Relaxed surfaces of Y2AlN3 (Pnma)

Miller indices refer to the conventional cell with roughly a = 9.6 Å, b = 3.3 Å, c = 9.9 Å. A slab's termination, or an adsorbate's site, needn't be the most stable one. Unless it was free, the lattice is the bulk crystal's, which may come from another functional.

A (013) slab (20 Al, 60 N and 40 Y atoms), relaxed in r2SCAN:
120
Lattice="9.4308 0 0 0 14.0783 0 0 0 26.322" pbc="T T F"
Al 7.272 5.92 7.79
Al 6.875 12.959 7.79
N 8.968 6.645 7.997
N 5.179 13.685 7.997
N 7.137 4.082 8.078
Y 0.21 4.298 8.122
N 7.01 11.121 8.078
Y 4.505 11.337 8.122
Y 6.19 1.866 8.179
Y 7.956 8.906 8.179
N 1.204 2.249 8.355
N 3.511 9.288 8.355
N 8.001 0.032 8.573
N 6.145 7.071 8.573
Y 3.149 0.374 8.843
Y 1.567 7.414 8.843
N 4.284 2.651 8.951
N 2.215 5.015 8.966
N 0.432 9.69 8.951
N 2.5 12.054 8.966
Al 2.555 3.161 9.152
Y 4.628 5.438 9.16
Al 2.161 10.2 9.152
Y 0.088 12.478 9.16
Al 7.161 3.817 9.98
Al 6.985 10.856 9.98
Y 9.38 1.718 10.108
Y 4.766 8.758 10.108
N 8.895 4.334 10.428
N 5.252 11.374 10.428
N 6.865 1.962 10.48
Y 7.991 6.586 10.496
N 7.281 9.002 10.48
Y 6.155 13.625 10.496
N 3.622 6.872 10.663
N 1.093 13.912 10.663
N 5.96 4.844 10.934
N 8.186 11.883 10.934
N 4.048 0.231 11.083
N 0.667 7.27 11.083
N 2.158 2.602 11.201
Y 1.576 5.01 11.223
N 2.557 9.641 11.201
Y 3.139 12.049 11.223
Y 4.619 2.939 11.418
Y 0.097 9.978 11.418
Al 2.365 0.764 11.624
Al 2.35 7.803 11.624
Al 7.106 1.485 12.339
Al 7.04 8.524 12.339
Y 4.844 6.355 12.537
Y 9.302 13.394 12.537
N 8.818 1.968 12.825
Y 7.987 4.218 12.784
N 7.33 6.664 12.834
N 5.328 9.007 12.825
Y 6.159 11.257 12.784
N 6.816 13.703 12.834
N 3.565 4.48 12.996
N 1.151 11.52 12.996
N 5.866 2.407 13.326
N 8.28 9.446 13.326
N 2.101 0.224 13.488
Y 1.444 2.67 13.538
N 0.613 4.919 13.497
N 2.615 7.263 13.488
Y 3.271 9.709 13.538
N 4.102 11.958 13.497
Y 4.587 0.532 13.785
Y 0.129 7.571 13.785
Al 2.324 5.402 13.983
Al 2.391 12.442 13.983
Al 7.066 6.124 14.698
Al 7.081 13.163 14.698
Y 4.812 3.949 14.904
Y 9.334 10.988 14.904
Y 7.855 1.877 15.099
N 7.273 4.286 15.121
Y 6.292 8.917 15.099
N 6.874 11.325 15.121
N 5.383 6.657 15.239
N 8.764 13.696 15.239
N 3.471 2.044 15.388
N 1.244 9.083 15.388
N 5.809 0.015 15.659
N 8.338 7.054 15.659
Y 1.439 0.301 15.826
N 2.566 4.925 15.842
Y 3.276 7.34 15.826
N 2.15 11.964 15.842
N 0.536 2.553 15.894
N 4.179 9.592 15.894
Y 0.05 5.169 16.214
Y 4.665 12.208 16.214
Al 2.269 3.071 16.342
Al 2.446 10.11 16.342
Y 4.803 1.449 17.162
Al 6.876 3.726 17.17
Y 9.343 8.488 17.162
Al 7.27 10.765 17.17
N 7.215 1.873 17.356
N 5.147 4.236 17.371
N 6.931 8.912 17.356
N 8.999 11.276 17.371
Y 6.282 6.513 17.479
Y 7.864 13.552 17.479
N 1.43 6.856 17.749
N 3.286 13.895 17.749
N 8.227 4.638 17.967
N 5.919 11.677 17.967
Y 3.241 5.021 18.143
Y 1.475 12.06 18.143
Y 9.221 2.59 18.2
N 2.294 2.805 18.244
Y 4.925 9.629 18.2
N 2.421 9.845 18.244
N 0.463 0.242 18.325
N 4.252 7.281 18.325
Al 2.159 0.967 18.532
Al 2.556 8.006 18.532

A (100) slab (8 Al, 24 N and 16 Y atoms), relaxed in r2SCAN:
48
Lattice="3.3539 0 0 0 9.847 0 0 0 34.2319" pbc="T T F"
Al 2.515 1.986 7.771
N 0.838 2.9 7.813
Y 2.515 4.813 8.707
N 2.515 0.585 8.932
N 0.838 6.228 9.395
Y 2.515 8.232 9.905
Y 0.838 1.483 10.149
N 2.515 3.693 10.651
N 0.838 9.219 11.201
Y 0.838 5.175 11.551
N 2.515 6.931 12.186
Al 2.515 2.956 12.354
Al 0.838 7.877 12.43
N 0.838 2.006 12.622
Y 2.515 0.233 13.292
N 2.515 4.328 13.581
N 0.838 8.561 14.158
Y 2.515 6.494 14.673
Y 0.838 3.346 14.845
N 2.515 1.284 15.355
N 0.838 5.51 15.939
Y 0.838 9.606 16.229
N 2.515 7.832 16.893
Al 2.515 1.964 17.08
Al 0.838 6.888 17.152
N 0.838 2.909 17.339
Y 2.515 4.683 18.003
N 2.515 0.586 18.293
N 0.838 6.208 18.877
Y 2.515 8.269 19.387
Y 0.838 1.571 19.559
N 2.515 3.637 20.073
N 0.838 9.251 20.651
Y 0.838 5.156 20.94
N 2.515 6.93 21.61
Al 2.515 2.953 21.801
Al 0.838 7.88 21.878
N 0.838 2.007 22.046
Y 2.515 0.251 22.681
N 2.515 4.295 23.031
N 0.838 8.617 23.581
Y 2.515 6.406 24.083
Y 0.838 3.308 24.327
N 2.515 1.305 24.837
N 0.838 5.509 25.3
Y 0.838 9.737 25.525
N 2.515 7.823 26.419
Al 0.838 6.91 26.461

A (102) slab (12 Al, 36 N and 24 Y atoms), relaxed in r2SCAN:
72
Lattice="3.3539 0 0 0 21.2773 0 0 0 29.3307" pbc="T T F"
Y 2.515 0.966 8.008
N 0.838 20.808 8.542
N 2.515 9.77 8.83
Y 2.515 7.165 9.269
N 0.838 13.755 9.262
Al 2.515 19.808 9.314
Al 0.838 9.638 9.531
Y 2.515 15.801 9.549
N 2.515 17.989 9.506
Y 2.515 12.153 9.663
N 2.515 1.954 9.77
N 2.515 5.321 10.403
N 0.838 7.926 10.432
Al 2.515 3.508 10.729
Y 0.838 0.76 11.082
N 0.838 10.814 11.066
Al 0.838 14.106 11.059
N 2.515 20.343 11.132
N 0.838 15.937 11.223
Y 0.838 18.315 11.152
N 2.515 13.455 11.756
N 0.838 3.298 11.867
Y 0.838 5.75 11.922
Y 2.515 9.278 11.977
Y 0.838 12.047 13.03
N 2.515 18.054 13.09
Y 2.515 15.469 13.249
N 0.838 7.858 13.341
N 0.838 0.684 13.473
Y 2.515 3.034 13.642
Y 2.515 20.424 13.836
N 2.515 5.343 13.868
N 2.515 10.58 13.926
Al 0.838 17.843 13.997
Al 2.515 7.194 14.072
N 2.515 13.501 14.651
N 0.838 16.137 14.68
Al 0.838 1.166 15.259
Al 2.515 11.794 15.334
N 0.838 19.058 15.405
N 0.838 3.017 15.463
Y 0.838 9.214 15.494
Y 0.838 5.326 15.689
N 2.515 7.677 15.857
N 2.515 0.502 15.99
Y 0.838 14.169 16.082
N 0.838 11.583 16.24
Y 2.515 17.59 16.301
Y 2.515 2.61 17.409
Y 0.838 20.359 17.353
N 2.515 5.062 17.464
N 0.838 16.182 17.574
N 2.515 13.701 18.108
Y 2.515 7.6 18.249
N 0.838 9.294 18.198
Y 2.515 11.323 18.179
Al 2.515 15.532 18.271
N 2.515 18.824 18.265
Al 0.838 4.853 18.602
N 2.515 0.434 18.899
N 0.838 3.039 18.928
N 0.838 6.406 19.561
Y 0.838 17.485 19.667
N 0.838 11.648 19.824
Y 0.838 13.837 19.781
Al 2.515 20 19.799
Al 0.838 9.83 20.016
Y 0.838 1.195 20.062
N 2.515 15.882 20.069
N 0.838 19.868 20.5
N 2.515 8.829 20.789
Y 0.838 7.394 21.323

A (012) slab (16 Al, 48 N and 32 Y atoms), relaxed in r2SCAN:
96
Lattice="9.4308 0 0 0 11.9146 0 0 0 27.2163" pbc="T T F"
Al 6.884 10.333 7.734
N 5.143 10.92 7.956
N 8.093 11.501 8.307
N 6.978 8.597 8.495
Y 4.573 8.734 8.5
Y 3.22 11.726 8.598
Y 7.969 6.584 9.04
Al 7.153 3.708 9.219
N 8.887 4.331 9.244
N 3.411 6.827 9.17
N 2.549 9.722 9.196
Y 0.086 10.2 9.315
N 0.412 7.509 9.661
Y 9.398 2.034 9.781
N 6.037 4.963 9.8
Al 2.155 7.974 9.791
Y 1.56 5.204 9.925
N 6.932 2.064 9.983
Y 6.254 11.787 9.996
N 1.062 0.11 10.376
Al 6.977 8.812 10.416
N 2.096 2.89 10.503
N 4.061 0.532 10.562
Y 4.594 3.369 10.658
N 5.24 9.307 10.783
Y 4.768 6.749 10.972
Al 2.404 1.13 11.136
N 8.165 10.02 11.155
N 7.294 7.1 11.321
Y 3.216 10.139 11.445
Y 7.959 4.766 11.776
Al 7.095 1.958 11.853
N 3.573 5.019 11.869
N 2.54 7.869 11.853
Y 0.076 8.235 12.014
N 8.845 2.531 12.133
N 0.634 5.515 12.194
Y 9.315 11.804 12.372
N 5.867 3.128 12.571
Al 2.319 6.155 12.612
N 6.837 0.274 12.693
Y 1.506 3.371 12.723
Y 6.17 9.847 12.976
N 2.152 0.97 13.114
Al 7.027 7.008 13.232
N 1.142 10.076 13.207
Y 4.619 1.341 13.417
N 5.308 7.534 13.627
N 4.122 10.63 13.589
Y 4.812 4.909 13.799
N 8.288 8.089 14.01
Al 2.404 11.157 13.984
N 7.279 5.28 14.103
Y 3.261 8.318 14.24
Y 7.925 2.879 14.493
N 2.594 5.976 14.523
Al 7.112 0.095 14.604
N 3.564 3.122 14.645
Y 0.116 6.361 14.844
N 8.797 0.735 15.023
N 0.586 3.719 15.084
Y 9.354 9.93 15.202
N 5.858 1.231 15.347
Y 1.472 1.484 15.44
Al 2.336 4.292 15.363
N 6.891 10.296 15.363
Y 6.215 8.026 15.772
N 2.137 11.065 15.895
Al 7.026 5.12 16.081
N 1.266 8.144 16.062
Y 4.663 11.416 16.245
N 4.191 8.858 16.434
Y 4.837 2.881 16.558
N 7.335 3.36 16.714
N 5.37 5.718 16.654
N 8.369 6.14 16.84
Al 2.453 9.353 16.8
N 2.499 4.186 17.234
Y 3.177 6.378 17.22
Y 7.87 1.046 17.291
N 3.394 1.287 17.417
Y 0.033 4.216 17.435
Al 7.276 10.191 17.425
N 9.018 10.655 17.555
Y 9.344 7.964 17.901
N 0.544 1.919 17.973
Al 2.278 2.542 17.997
N 6.882 8.442 18.02
N 6.019 11.337 18.046
Y 1.462 11.581 18.176
Y 6.211 6.439 18.619
Y 4.858 9.43 18.716
N 2.453 9.568 18.721
N 1.338 6.664 18.909
N 4.288 7.245 19.26
Al 2.547 7.831 19.482
